Relaxed surfaces of Ti3N4Mo2Pt2 (P-3m1)

Miller indices refer to the conventional cell with roughly a = 2.9 Å, c = 16.8 Å. A slab's termination, or an adsorbate's site, needn't be the most stable one. Unless it was free, the lattice is the bulk crystal's, which may come from another functional.

A (01-14) slab (8 Mo, 16 N, 8 Pt and 12 Ti atoms), relaxed in r2SCAN:
44
Lattice="2.9432 0 0 0 19.4307 0 0 0 21.8124" pbc="T T F"
N 1.472 12.271 7.116
Ti 0 13.745 7.434
N 1.472 15.241 7.432
Mo 0 10.802 7.54
N 1.472 1.67 7.633
Ti 0 16.707 7.718
N 1.472 18.172 7.66
Ti 0 0.234 7.864
Pt 1.472 5.449 7.9
Pt 1.472 8.572 7.952
Mo 0 3.079 8.063
Mo 1.472 12.046 9.298
N 0 13.612 9.352
Ti 1.472 15.095 9.664
N 0 16.553 9.739
N 0 0.167 9.846
Pt 0 6.977 9.781
Ti 1.472 1.735 9.85
Ti 1.472 18.055 9.853
Pt 0 9.838 9.988
N 0 3.25 10.075
Mo 1.472 4.766 10.376
Mo 0 13.327 11.436
N 1.472 14.843 11.738
Pt 1.472 8.255 11.824
Ti 0 0.038 11.959
Pt 1.472 11.116 12.032
Ti 0 16.359 11.962
N 1.472 17.926 11.966
N 1.472 1.54 12.073
Ti 0 2.999 12.149
N 1.472 4.481 12.461
Mo 0 6.047 12.515
Mo 1.472 15.014 13.75
Pt 0 9.521 13.86
Pt 0 12.645 13.913
Ti 1.472 17.859 13.948
Ti 1.472 1.386 14.094
N 0 16.423 14.179
N 0 19.352 14.152
Mo 1.472 7.291 14.272
N 0 2.852 14.38
Ti 1.472 4.348 14.379
N 0 5.823 14.696

A (01-14) slab with H added as an adsorbate (1 H, 24 Mo, 48 N, 24 Pt and 36 Ti atoms), relaxed in r2SCAN with the first 66 atoms held:
133
Lattice="8.8296 0 0 0 19.4307 0 0 0 21.8124" pbc="T T F"
N 1.472 12.271 5.866
N 4.415 12.271 5.866
N 7.358 12.271 5.866
Ti 0 13.745 6.184
Ti 2.943 13.745 6.184
Ti 5.886 13.745 6.184
N 1.472 15.241 6.182
N 4.415 15.241 6.182
N 7.358 15.241 6.182
Mo 0 10.802 6.29
Mo 2.943 10.802 6.29
Mo 5.886 10.802 6.29
N 1.472 1.67 6.383
N 4.415 1.67 6.383
N 7.358 1.67 6.383
N 1.472 18.172 6.41
N 4.415 18.172 6.41
N 7.358 18.172 6.41
Ti 0 16.707 6.468
Ti 2.943 16.707 6.468
Ti 5.886 16.707 6.468
Ti 0 0.234 6.614
Ti 2.943 0.234 6.614
Ti 5.886 0.234 6.614
Pt 1.472 5.449 6.65
Pt 4.415 5.449 6.65
Pt 7.358 5.449 6.65
Pt 1.472 8.572 6.702
Pt 4.415 8.572 6.702
Pt 7.358 8.572 6.702
Mo 0 3.079 6.813
Mo 2.943 3.079 6.813
Mo 5.886 3.079 6.813
Mo 1.472 12.046 8.048
Mo 4.415 12.046 8.048
Mo 7.358 12.046 8.048
N 0 13.612 8.102
N 2.943 13.612 8.102
N 5.886 13.612 8.102
Ti 1.472 15.095 8.414
Ti 4.415 15.095 8.414
Ti 7.358 15.095 8.414
Pt 0 6.977 8.531
Pt 2.943 6.977 8.531
Pt 5.886 6.977 8.531
N 0 16.553 8.489
N 2.943 16.553 8.489
N 5.886 16.553 8.489
N 0 0.167 8.596
N 2.943 0.167 8.596
N 5.886 0.167 8.596
Ti 1.472 1.735 8.6
Ti 4.415 1.735 8.6
Ti 7.358 1.735 8.6
Ti 1.472 18.055 8.603
Ti 4.415 18.055 8.603
Ti 7.358 18.055 8.603
Pt 0 9.838 8.738
Pt 2.943 9.838 8.738
Pt 5.886 9.838 8.738
N 0 3.25 8.825
N 2.943 3.25 8.825
N 5.886 3.25 8.825
Mo 1.472 4.766 9.126
Mo 4.415 4.766 9.126
Mo 7.358 4.766 9.126
Mo 2.954 13.318 10.187
Mo 5.886 13.316 10.184
Mo 8.818 13.318 10.187
N 1.472 14.836 10.485
N 4.416 14.843 10.49
N 7.357 14.843 10.49
Pt 1.472 8.269 10.588
Pt 4.414 8.257 10.568
Pt 7.358 8.257 10.568
Ti 0 0.045 10.718
Ti 2.943 0.045 10.718
Ti 5.886 0.045 10.718
Ti 0.002 16.357 10.712
Ti 2.942 16.357 10.712
Ti 5.886 16.361 10.712
N 1.472 17.928 10.718
N 4.415 17.929 10.718
N 7.358 17.929 10.718
N 1.472 1.54 10.821
N 4.415 1.541 10.82
N 7.358 1.541 10.82
Pt 1.472 11.118 10.789
Pt 4.4 11.109 10.787
Pt 7.372 11.109 10.787
Ti 0.001 2.996 10.906
Ti 2.942 2.996 10.906
Ti 5.886 2.996 10.906
N 1.472 4.486 11.212
N 4.412 4.484 11.211
N 7.361 4.484 11.211
Mo 2.944 6.059 11.266
Mo 5.886 6.052 11.256
Mo 8.829 6.059 11.266
Mo 1.472 15.019 12.498
Mo 4.416 15.021 12.503
Mo 7.356 15.021 12.503
Pt 5.886 9.516 12.596
Pt 3.009 9.545 12.663
Pt 8.764 9.545 12.663
Pt 2.952 12.661 12.666
Pt 5.886 12.655 12.663
Pt 8.821 12.661 12.666
Ti 1.472 17.861 12.699
Ti 4.415 17.863 12.699
Ti 7.358 17.863 12.699
Ti 1.472 1.388 12.848
Ti 4.415 1.388 12.847
Ti 7.358 1.388 12.847
N 0 16.427 12.927
N 2.943 16.427 12.927
N 5.886 16.429 12.93
N 0 19.352 12.904
N 2.943 19.352 12.904
N 5.886 19.353 12.904
Mo 1.472 7.285 13.046
Mo 4.412 7.287 13.026
Mo 7.361 7.287 13.026
N 0.001 2.854 13.134
N 2.943 2.854 13.134
N 5.886 2.856 13.134
Ti 1.472 4.348 13.128
Ti 4.414 4.345 13.128
Ti 7.358 4.345 13.128
N 0.003 5.822 13.445
N 2.941 5.822 13.445
N 5.886 5.824 13.441
H 1.472 9.544 13.581

A (01-14) slab with H added as an adsorbate (1 H, 24 Mo, 48 N, 24 Pt and 36 Ti atoms), relaxed in r2SCAN with the first 66 atoms held:
133
Lattice="8.8296 0 0 0 19.4307 0 0 0 21.8124" pbc="T T F"
N 1.472 12.271 5.866
N 4.415 12.271 5.866
N 7.358 12.271 5.866
Ti 0 13.745 6.184
Ti 2.943 13.745 6.184
Ti 5.886 13.745 6.184
N 1.472 15.241 6.182
N 4.415 15.241 6.182
N 7.358 15.241 6.182
Mo 0 10.802 6.29
Mo 2.943 10.802 6.29
Mo 5.886 10.802 6.29
N 1.472 1.67 6.383
N 4.415 1.67 6.383
N 7.358 1.67 6.383
N 1.472 18.172 6.41
N 4.415 18.172 6.41
N 7.358 18.172 6.41
Ti 0 16.707 6.468
Ti 2.943 16.707 6.468
Ti 5.886 16.707 6.468
Ti 0 0.234 6.614
Ti 2.943 0.234 6.614
Ti 5.886 0.234 6.614
Pt 1.472 5.449 6.65
Pt 4.415 5.449 6.65
Pt 7.358 5.449 6.65
Pt 1.472 8.572 6.702
Pt 4.415 8.572 6.702
Pt 7.358 8.572 6.702
Mo 0 3.079 6.813
Mo 2.943 3.079 6.813
Mo 5.886 3.079 6.813
Mo 1.472 12.046 8.048
Mo 4.415 12.046 8.048
Mo 7.358 12.046 8.048
N 0 13.612 8.102
N 2.943 13.612 8.102
N 5.886 13.612 8.102
Ti 1.472 15.095 8.414
Ti 4.415 15.095 8.414
Ti 7.358 15.095 8.414
Pt 0 6.977 8.531
Pt 2.943 6.977 8.531
Pt 5.886 6.977 8.531
N 0 16.553 8.489
N 2.943 16.553 8.489
N 5.886 16.553 8.489
N 0 0.167 8.596
N 2.943 0.167 8.596
N 5.886 0.167 8.596
Ti 1.472 1.735 8.6
Ti 4.415 1.735 8.6
Ti 7.358 1.735 8.6
Ti 1.472 18.055 8.603
Ti 4.415 18.055 8.603
Ti 7.358 18.055 8.603
Pt 0 9.838 8.738
Pt 2.943 9.838 8.738
Pt 5.886 9.838 8.738
N 0 3.25 8.825
N 2.943 3.25 8.825
N 5.886 3.25 8.825
Mo 1.472 4.766 9.126
Mo 4.415 4.766 9.126
Mo 7.358 4.766 9.126
Mo 0 13.31 10.191
Mo 2.936 13.317 10.187
Mo 5.894 13.317 10.187
N 1.47 14.843 10.487
N 4.415 14.837 10.486
N 7.36 14.843 10.487
Pt 1.443 8.279 10.582
Pt 4.414 8.252 10.568
Pt 7.386 8.279 10.582
Ti 0 0.047 10.718
Ti 2.943 0.046 10.716
Ti 5.887 0.046 10.716
Ti 0 16.361 10.713
Ti 2.944 16.359 10.712
Ti 5.885 16.359 10.712
N 1.472 17.93 10.718
N 4.415 17.931 10.719
N 7.358 17.931 10.718
N 1.472 1.544 10.822
N 4.415 1.545 10.824
N 7.358 1.544 10.822
Pt 1.455 11.105 10.792
Pt 4.415 11.114 10.776
Pt 7.374 11.105 10.793
Ti 0 3 10.904
Ti 2.943 3.003 10.904
Ti 5.887 3.004 10.904
N 1.469 4.489 11.213
N 4.415 4.501 11.209
N 7.36 4.489 11.213
Mo -0.001 6.062 11.271
Mo 2.93 6.068 11.263
Mo 5.899 6.068 11.263
Mo 1.473 15.022 12.5
Mo 4.415 15.02 12.5
Mo 7.356 15.023 12.5
Pt 2.965 9.522 12.601
Pt 5.865 9.523 12.601
Pt 0 12.671 12.673
Pt 2.944 12.652 12.66
Pt 5.886 12.652 12.66
Ti 1.471 17.867 12.698
Ti 4.415 17.865 12.698
Ti 7.359 17.867 12.698
Ti 1.471 1.394 12.845
Ti 4.414 1.395 12.845
Ti 7.358 1.394 12.845
Pt 0 9.521 12.76
N 0 16.43 12.927
N 2.944 16.429 12.927
N 5.886 16.429 12.927
N 0 19.356 12.903
N 2.944 19.357 12.9
N 5.886 19.357 12.9
Mo 1.48 7.296 13.041
Mo 4.415 7.299 13.018
Mo 7.35 7.296 13.041
N 0 2.858 13.132
N 2.944 2.86 13.133
N 5.886 2.86 13.133
Ti 1.47 4.354 13.13
Ti 4.415 4.353 13.124
Ti 7.359 4.354 13.13
N 2.941 5.828 13.443
N 5.888 5.828 13.443
N 0 5.829 13.453
H -0.001 9.883 14.282

A (01-14) slab with H added as an adsorbate (1 H, 24 Mo, 48 N, 24 Pt and 36 Ti atoms), relaxed in r2SCAN with the first 66 atoms held:
133
Lattice="8.8296 0 0 0 19.4307 0 0 0 21.8124" pbc="T T F"
N 1.472 12.271 5.866
N 4.415 12.271 5.866
N 7.358 12.271 5.866
Ti 0 13.745 6.184
Ti 2.943 13.745 6.184
Ti 5.886 13.745 6.184
N 1.472 15.241 6.182
N 4.415 15.241 6.182
N 7.358 15.241 6.182
Mo 0 10.802 6.29
Mo 2.943 10.802 6.29
Mo 5.886 10.802 6.29
N 1.472 1.67 6.383
N 4.415 1.67 6.383
N 7.358 1.67 6.383
N 1.472 18.172 6.41
N 4.415 18.172 6.41
N 7.358 18.172 6.41
Ti 0 16.707 6.468
Ti 2.943 16.707 6.468
Ti 5.886 16.707 6.468
Ti 0 0.234 6.614
Ti 2.943 0.234 6.614
Ti 5.886 0.234 6.614
Pt 1.472 5.449 6.65
Pt 4.415 5.449 6.65
Pt 7.358 5.449 6.65
Pt 1.472 8.572 6.702
Pt 4.415 8.572 6.702
Pt 7.358 8.572 6.702
Mo 0 3.079 6.813
Mo 2.943 3.079 6.813
Mo 5.886 3.079 6.813
Mo 1.472 12.046 8.048
Mo 4.415 12.046 8.048
Mo 7.358 12.046 8.048
N 0 13.612 8.102
N 2.943 13.612 8.102
N 5.886 13.612 8.102
Ti 1.472 15.095 8.414
Ti 4.415 15.095 8.414
Ti 7.358 15.095 8.414
Pt 0 6.977 8.531
Pt 2.943 6.977 8.531
Pt 5.886 6.977 8.531
N 0 16.553 8.489
N 2.943 16.553 8.489
N 5.886 16.553 8.489
N 0 0.167 8.596
N 2.943 0.167 8.596
N 5.886 0.167 8.596
Ti 1.472 1.735 8.6
Ti 4.415 1.735 8.6
Ti 7.358 1.735 8.6
Ti 1.472 18.055 8.603
Ti 4.415 18.055 8.603
Ti 7.358 18.055 8.603
Pt 0 9.838 8.738
Pt 2.943 9.838 8.738
Pt 5.886 9.838 8.738
N 0 3.25 8.825
N 2.943 3.25 8.825
N 5.886 3.25 8.825
Mo 1.472 4.766 9.126
Mo 4.415 4.766 9.126
Mo 7.358 4.766 9.126
Mo 2.955 13.335 10.186
Mo 5.886 13.337 10.186
Mo 8.818 13.335 10.186
N 1.472 14.837 10.49
N 4.419 14.854 10.493
N 7.354 14.854 10.493
Pt 1.472 8.264 10.57
Pt 4.415 8.258 10.571
Pt 7.358 8.258 10.571
Ti 0.001 0.042 10.717
Ti 2.942 0.042 10.717
Ti 5.886 0.042 10.717
Ti 0.001 16.358 10.715
Ti 2.942 16.358 10.715
Ti 5.886 16.37 10.71
N 1.472 17.926 10.718
N 4.413 17.93 10.716
N 7.36 17.93 10.716
N 1.472 1.542 10.822
N 4.415 1.543 10.822
N 7.358 1.543 10.822
Pt 1.472 11.133 10.786
Pt 4.429 11.11 10.768
Pt 7.344 11.11 10.768
Ti 0 3 10.903
Ti 2.943 3 10.903
Ti 5.886 3.002 10.902
N 1.472 4.484 11.212
N 4.413 4.486 11.212
N 7.359 4.486 11.212
Mo 0.004 6.055 11.258
Mo 2.94 6.055 11.258
Mo 5.886 6.055 11.259
Mo 1.472 15.012 12.512
Mo 4.417 15.021 12.506
Mo 7.356 15.021 12.506
Pt 2.951 9.526 12.603
Pt 5.886 9.521 12.616
Pt 8.822 9.526 12.603
Pt 3.075 12.593 12.682
Pt 5.886 12.642 12.663
Pt 8.698 12.593 12.682
Ti 1.472 17.86 12.7
Ti 4.415 17.867 12.699
Ti 7.358 17.867 12.699
Ti 1.472 1.394 12.846
Ti 4.415 1.393 12.847
Ti 7.358 1.393 12.847
N 0.002 16.426 12.921
N 2.942 16.426 12.921
N 5.886 16.431 12.929
N 0.001 19.355 12.904
N 2.943 19.355 12.904
N 5.886 19.356 12.904
Mo 1.472 7.304 13.017
Mo 4.415 7.298 13.018
Mo 7.357 7.298 13.018
N 0 2.858 13.134
N 2.943 2.858 13.134
N 5.886 2.858 13.132
Ti 1.472 4.354 13.13
Ti 4.414 4.354 13.129
Ti 7.358 4.354 13.129
N 0.001 5.831 13.443
N 2.942 5.831 13.443
N 5.886 5.828 13.445
H 1.472 13.027 13.391

A (01-14) slab with OH added as an adsorbate (1 H, 24 Mo, 48 N, 1 O, 24 Pt and 36 Ti atoms), relaxed in r2SCAN with the first 66 atoms held:
134
Lattice="8.8296 0 0 0 19.4307 0 0 0 21.8124" pbc="T T F"
N 1.472 12.271 5.866
N 4.415 12.271 5.866
N 7.358 12.271 5.866
Ti 0 13.745 6.184
Ti 2.943 13.745 6.184
Ti 5.886 13.745 6.184
N 1.472 15.241 6.182
N 4.415 15.241 6.182
N 7.358 15.241 6.182
Mo 0 10.802 6.29
Mo 2.943 10.802 6.29
Mo 5.886 10.802 6.29
N 1.472 1.67 6.383
N 4.415 1.67 6.383
N 7.358 1.67 6.383
N 1.472 18.172 6.41
N 4.415 18.172 6.41
N 7.358 18.172 6.41
Ti 0 16.707 6.468
Ti 2.943 16.707 6.468
Ti 5.886 16.707 6.468
Ti 0 0.234 6.614
Ti 2.943 0.234 6.614
Ti 5.886 0.234 6.614
Pt 1.472 5.449 6.65
Pt 4.415 5.449 6.65
Pt 7.358 5.449 6.65
Pt 1.472 8.572 6.702
Pt 4.415 8.572 6.702
Pt 7.358 8.572 6.702
Mo 0 3.079 6.813
Mo 2.943 3.079 6.813
Mo 5.886 3.079 6.813
Mo 1.472 12.046 8.048
Mo 4.415 12.046 8.048
Mo 7.358 12.046 8.048
N 0 13.612 8.102
N 2.943 13.612 8.102
N 5.886 13.612 8.102
Ti 1.472 15.095 8.414
Ti 4.415 15.095 8.414
Ti 7.358 15.095 8.414
Pt 0 6.977 8.531
Pt 2.943 6.977 8.531
Pt 5.886 6.977 8.531
N 0 16.553 8.489
N 2.943 16.553 8.489
N 5.886 16.553 8.489
N 0 0.167 8.596
N 2.943 0.167 8.596
N 5.886 0.167 8.596
Ti 1.472 1.735 8.6
Ti 4.415 1.735 8.6
Ti 7.358 1.735 8.6
Ti 1.472 18.055 8.603
Ti 4.415 18.055 8.603
Ti 7.358 18.055 8.603
Pt 0 9.838 8.738
Pt 2.943 9.838 8.738
Pt 5.886 9.838 8.738
N 0 3.25 8.825
N 2.943 3.25 8.825
N 5.886 3.25 8.825
Mo 1.472 4.766 9.126
Mo 4.415 4.766 9.126
Mo 7.358 4.766 9.126
Mo 0.009 13.323 10.189
Mo 2.935 13.323 10.189
Mo 5.886 13.325 10.189
N 1.472 14.85 10.49
N 4.413 14.844 10.49
N 7.36 14.843 10.489
Pt 1.471 8.255 10.571
Pt 4.415 8.26 10.569
Pt 7.358 8.26 10.569
Ti 5.887 0.035 10.714
Ti 0.034 0.072 10.714
Ti 2.911 0.071 10.712
Ti 0.001 16.367 10.715
Ti 2.942 16.367 10.714
Ti 5.887 16.358 10.711
N 1.472 17.931 10.716
N 4.409 17.94 10.72
N 7.365 17.94 10.721
N 1.472 1.54 10.818
N 4.417 1.543 10.826
N 7.356 1.543 10.826
Pt 1.472 11.11 10.783
Pt 4.415 11.117 10.781
Pt 7.358 11.118 10.781
Ti 0.027 2.976 10.904
Ti 2.915 2.974 10.904
Ti 5.886 3.01 10.899
N 1.472 4.485 11.21
N 4.404 4.473 11.209
N 7.368 4.473 11.209
Mo 5.886 6.032 11.253
Mo 2.944 6.052 11.259
Mo 8.828 6.052 11.259
Mo 1.471 15.025 12.506
Mo 4.406 15.022 12.502
Mo 7.368 15.022 12.502
Pt 2.945 9.521 12.612
Pt 5.886 9.518 12.608
Pt 8.828 9.521 12.612
Pt 0.003 12.653 12.664
Pt 2.942 12.654 12.664
Pt 5.886 12.654 12.663
Ti 1.474 17.876 12.688
Ti 4.422 17.858 12.696
Ti 7.352 17.858 12.697
Ti 4.41 1.39 12.843
Ti 7.362 1.392 12.843
N 0 16.437 12.934
N 2.944 16.437 12.933
N 5.888 16.425 12.918
N 0.009 19.362 12.874
N 2.938 19.36 12.857
N 5.886 19.356 12.91
Mo 1.472 7.297 13.02
Mo 4.409 7.299 13.012
Mo 7.363 7.299 13.012
N 0.001 2.863 13.097
N 2.939 2.859 13.105
N 5.886 2.858 13.131
Ti 1.47 4.347 13.126
Ti 4.416 4.356 13.125
Ti 7.355 4.358 13.124
Ti 1.471 1.375 13.334
N 2.944 5.827 13.444
N 5.886 5.829 13.432
N 8.828 5.828 13.444
O 1.486 1.264 15.161
H 1.228 0.528 15.719

A (01-14) slab with OH added as an adsorbate (1 H, 24 Mo, 48 N, 1 O, 24 Pt and 36 Ti atoms), relaxed in r2SCAN with the first 66 atoms held:
134
Lattice="8.8296 0 0 0 19.4307 0 0 0 21.8124" pbc="T T F"
N 1.472 12.271 5.866
N 4.415 12.271 5.866
N 7.358 12.271 5.866
Ti 0 13.745 6.184
Ti 2.943 13.745 6.184
Ti 5.886 13.745 6.184
N 1.472 15.241 6.182
N 4.415 15.241 6.182
N 7.358 15.241 6.182
Mo 0 10.802 6.29
Mo 2.943 10.802 6.29
Mo 5.886 10.802 6.29
N 1.472 1.67 6.383
N 4.415 1.67 6.383
N 7.358 1.67 6.383
N 1.472 18.172 6.41
N 4.415 18.172 6.41
N 7.358 18.172 6.41
Ti 0 16.707 6.468
Ti 2.943 16.707 6.468
Ti 5.886 16.707 6.468
Ti 0 0.234 6.614
Ti 2.943 0.234 6.614
Ti 5.886 0.234 6.614
Pt 1.472 5.449 6.65
Pt 4.415 5.449 6.65
Pt 7.358 5.449 6.65
Pt 1.472 8.572 6.702
Pt 4.415 8.572 6.702
Pt 7.358 8.572 6.702
Mo 0 3.079 6.813
Mo 2.943 3.079 6.813
Mo 5.886 3.079 6.813
Mo 1.472 12.046 8.048
Mo 4.415 12.046 8.048
Mo 7.358 12.046 8.048
N 0 13.612 8.102
N 2.943 13.612 8.102
N 5.886 13.612 8.102
Ti 1.472 15.095 8.414
Ti 4.415 15.095 8.414
Ti 7.358 15.095 8.414
Pt 0 6.977 8.531
Pt 2.943 6.977 8.531
Pt 5.886 6.977 8.531
N 0 16.553 8.489
N 2.943 16.553 8.489
N 5.886 16.553 8.489
N 0 0.167 8.596
N 2.943 0.167 8.596
N 5.886 0.167 8.596
Ti 1.472 1.735 8.6
Ti 4.415 1.735 8.6
Ti 7.358 1.735 8.6
Ti 1.472 18.055 8.603
Ti 4.415 18.055 8.603
Ti 7.358 18.055 8.603
Pt 0 9.838 8.738
Pt 2.943 9.838 8.738
Pt 5.886 9.838 8.738
N 0 3.25 8.825
N 2.943 3.25 8.825
N 5.886 3.25 8.825
Mo 1.472 4.766 9.126
Mo 4.415 4.766 9.126
Mo 7.358 4.766 9.126
Mo 0 13.327 10.185
Mo 2.942 13.33 10.185
Mo 5.887 13.329 10.185
N 1.47 14.845 10.489
N 4.415 14.846 10.491
N 7.36 14.845 10.489
Pt 1.482 8.243 10.605
Pt 7.348 8.243 10.604
Pt 4.415 8.265 10.57
Ti 0 0.043 10.718
Ti 2.94 0.036 10.713
Ti 5.889 0.036 10.713
Ti 0 16.362 10.713
Ti 2.943 16.359 10.717
Ti 5.886 16.359 10.717
N 1.472 17.924 10.717
N 4.415 17.928 10.719
N 7.358 17.924 10.717
N 1.474 1.538 10.82
N 4.415 1.541 10.824
N 7.356 1.538 10.82
Pt 1.504 11.123 10.762
Pt 4.414 11.119 10.783
Pt 7.326 11.123 10.762
Ti 0 2.999 10.907
Ti 2.93 2.997 10.899
Ti 5.899 2.997 10.899
N 1.474 4.493 11.212
N 4.415 4.459 11.21
N 7.356 4.492 11.212
Mo 2.969 6.046 11.252
Mo 5.861 6.045 11.25
Mo 0 6.054 11.283
Pt 0 9.609 12.511
Mo 1.471 15.01 12.503
Mo 4.415 15.018 12.505
Mo 7.358 15.01 12.503
Pt 2.955 9.518 12.623
Pt 5.875 9.52 12.623
Pt 0 12.626 12.652
Pt 2.952 12.649 12.666
Pt 5.877 12.648 12.666
Ti 1.472 17.853 12.701
Ti 4.415 17.864 12.701
Ti 7.357 17.853 12.701
Ti 1.472 1.375 12.844
Ti 4.415 1.398 12.843
Ti 7.358 1.375 12.844
N 0 16.419 12.929
N 2.943 16.423 12.933
N 5.887 16.423 12.933
N 0 19.348 12.906
N 2.944 19.351 12.905
N 5.885 19.351 12.905
Mo 4.416 7.295 13.002
N 0 2.835 13.124
N 2.945 2.855 13.128
N 5.884 2.855 13.127
Ti 1.496 4.332 13.128
Ti 7.333 4.332 13.128
Ti 4.415 4.391 13.126
Mo 1.337 7.315 13.137
Mo 7.491 7.315 13.135
N -0.001 5.7 13.396
N 5.922 5.857 13.45
N 2.908 5.858 13.45
O -0.001 7.771 14.807
H 0 8.688 15.106

A (01-14) slab (24 Mo, 48 N, 24 Pt and 36 Ti atoms), relaxed in r2SCAN with the first 66 atoms held:
132
Lattice="8.8296 0 0 0 19.4307 0 0 0 21.8124" pbc="T T F"
N 1.472 12.271 5.866
N 4.415 12.271 5.866
N 7.358 12.271 5.866
Ti 0 13.745 6.184
Ti 2.943 13.745 6.184
Ti 5.886 13.745 6.184
N 1.472 15.241 6.182
N 4.415 15.241 6.182
N 7.358 15.241 6.182
Mo 0 10.802 6.29
Mo 2.943 10.802 6.29
Mo 5.886 10.802 6.29
N 1.472 1.67 6.383
N 4.415 1.67 6.383
N 7.358 1.67 6.383
N 1.472 18.172 6.41
N 4.415 18.172 6.41
N 7.358 18.172 6.41
Ti 0 16.707 6.468
Ti 2.943 16.707 6.468
Ti 5.886 16.707 6.468
Ti 0 0.234 6.614
Ti 2.943 0.234 6.614
Ti 5.886 0.234 6.614
Pt 1.472 5.449 6.65
Pt 4.415 5.449 6.65
Pt 7.358 5.449 6.65
Pt 1.472 8.572 6.702
Pt 4.415 8.572 6.702
Pt 7.358 8.572 6.702
Mo 0 3.079 6.813
Mo 2.943 3.079 6.813
Mo 5.886 3.079 6.813
Mo 1.472 12.046 8.048
Mo 4.415 12.046 8.048
Mo 7.358 12.046 8.048
N 0 13.612 8.102
N 2.943 13.612 8.102
N 5.886 13.612 8.102
Ti 1.472 15.095 8.414
Ti 4.415 15.095 8.414
Ti 7.358 15.095 8.414
Pt 0 6.977 8.531
Pt 2.943 6.977 8.531
Pt 5.886 6.977 8.531
N 0 16.553 8.489
N 2.943 16.553 8.489
N 5.886 16.553 8.489
N 0 0.167 8.596
N 2.943 0.167 8.596
N 5.886 0.167 8.596
Ti 1.472 1.735 8.6
Ti 4.415 1.735 8.6
Ti 7.358 1.735 8.6
Ti 1.472 18.055 8.603
Ti 4.415 18.055 8.603
Ti 7.358 18.055 8.603
Pt 0 9.838 8.738
Pt 2.943 9.838 8.738
Pt 5.886 9.838 8.738
N 0 3.25 8.825
N 2.943 3.25 8.825
N 5.886 3.25 8.825
Mo 1.472 4.766 9.126
Mo 4.415 4.766 9.126
Mo 7.358 4.766 9.126
Mo 0.001 13.319 10.188
Mo 2.942 13.319 10.188
Mo 5.887 13.32 10.188
N 1.471 14.842 10.489
N 4.415 14.841 10.489
N 7.358 14.841 10.488
Pt 1.472 8.26 10.572
Pt 4.415 8.259 10.572
Pt 7.358 8.259 10.572
Ti -0.001 0.043 10.717
Ti 2.944 0.043 10.717
Ti 5.886 0.043 10.718
Ti 0 16.36 10.714
Ti 2.944 16.36 10.714
Ti 5.886 16.36 10.713
N 1.472 17.928 10.719
N 4.415 17.928 10.718
N 7.358 17.928 10.718
N 1.471 1.541 10.822
N 4.414 1.541 10.822
N 7.358 1.541 10.822
Pt 1.472 11.113 10.782
Pt 4.415 11.112 10.781
Pt 7.358 11.112 10.781
Ti -0.001 2.998 10.905
Ti 2.944 2.998 10.905
Ti 5.886 2.998 10.905
N 1.472 4.483 11.213
N 4.415 4.484 11.212
N 7.358 4.484 11.212
Mo 0.001 6.052 11.257
Mo 2.942 6.053 11.257
Mo 5.886 6.054 11.258
Mo 1.471 15.016 12.502
Mo 4.414 15.016 12.501
Mo 7.359 15.016 12.501
Pt -0.001 9.524 12.614
Pt 2.944 9.523 12.614
Pt 5.886 9.523 12.614
Pt 2.944 12.648 12.665
Pt 5.887 12.647 12.664
Pt 8.829 12.648 12.665
Ti 1.472 17.861 12.701
Ti 4.415 17.86 12.7
Ti 7.358 17.86 12.7
Ti 1.471 1.39 12.847
Ti 4.415 1.39 12.847
Ti 7.358 1.39 12.847
N 0 16.425 12.929
N 2.943 16.425 12.929
N 5.887 16.424 12.928
N 0 19.353 12.905
N 2.943 19.353 12.905
N 5.886 19.352 12.905
Mo 1.471 7.299 13.018
Mo 4.415 7.298 13.018
Mo 7.358 7.298 13.018
N 0 2.856 13.133
N 2.943 2.856 13.133
N 5.886 2.856 13.133
Ti 1.472 4.351 13.13
Ti 4.415 4.352 13.129
Ti 7.358 4.351 13.129
N 0 5.829 13.443
N 2.943 5.829 13.443
N 5.886 5.828 13.443

A (01-13) slab (8 Mo, 16 N, 8 Pt and 12 Ti atoms), relaxed in r2SCAN:
44
Lattice="2.9432 0 0 -1.4716 18.2229 0 0 0 23.6655" pbc="T T F"
N 1.472 12.65 7.578
Mo 0 11.182 7.956
Ti 0 14.096 7.964
N 1.472 15.565 8.05
N 0 0.213 8.507
Pt 1.472 8.983 8.46
Ti 0 16.997 8.457
N 0 3.079 8.721
Ti 1.472 1.652 8.837
Pt 0.001 6.69 9.125
Mo 1.472 4.414 9.28
Mo 1.472 12.364 9.752
N 0 13.871 9.889
Ti 1.472 15.303 10.273
Pt 0 10.215 10.428
N 0 16.707 10.499
Ti 1.472 18.15 10.678
N 1.472 1.422 10.847
Ti 0 2.937 10.953
Pt 1.472 7.966 11.159
N 1.471 4.379 11.308
Mo -0.001 5.825 11.7
Mo 0.001 13.468 11.966
N 1.472 14.914 12.358
Pt 1.472 11.327 12.507
Ti 0 16.356 12.712
N 1.472 17.871 12.819
Ti 1.472 1.143 12.988
N 0 2.586 13.167
Pt 0 9.078 13.237
Ti 1.471 3.99 13.393
N 0 5.422 13.777
Mo 1.472 6.929 13.913
Mo 1.471 14.878 14.386
Pt -0.001 12.602 14.541
Ti 1.471 17.64 14.828
N 0 16.214 14.945
N 1.471 0.857 15.158
Ti 0 2.295 15.208
Pt 1.471 10.31 15.206
N 1.471 3.728 15.615
Ti 0 5.196 15.702
Mo 0 8.111 15.709
N 1.471 6.643 16.087
